Relaxed crystal structures

Li2ZnSe2 (P3m1), relaxed in r2SCAN+rVV10:
{"group": "P3m1", "cell": {"a": 4.054, "c": 6.597}, "sites": [["Li", "1a", 0, 0, 0], ["Li", "1b", "1/3", "2/3", 0.3011], ["Zn", "1c", "2/3", "1/3", 0.7388], ["Se", "1a", 0, 0, 0.6034], ["Se", "1c", "2/3", "1/3", 0.1123]]}

K2Zn2Se3 (C2/c), relaxed in r2SCAN+rVV10:
{"group": "C2/c", "cell": {"a": 16.159, "b": 14.459, "c": 6.938, "beta": 114.89}, "sites": [["K", "4e", 0, 0.0639, 0.25], ["K", "4e", 0, 0.7881, 0.25], ["K", "8f", 0.1043, 0.4115, 0.5714], ["Zn", "8f", 0.1926, 0.2289, 0.2612], ["Zn", "8f", 0.2247, 0.0761, 0.8004], ["Se", "8f", 0.1167, 0.3714, 0.0786], ["Se", "8f", 0.1479, 0.2051, 0.5601], ["Se", "8f", 0.1699, 0.0734, 0.0868]]}

Mg2GeSe4 (I-42m), relaxed in r2SCAN+rVV10:
{"group": "I-42m", "cell": {"a": 6.121, "c": 10.12}, "sites": [["Mg", "4d", 0, 0.5, 0.25], ["Ge", "2a", 0, 0, 0], ["Se", "8i", 0.2619, 0.2619, 0.3864]]}
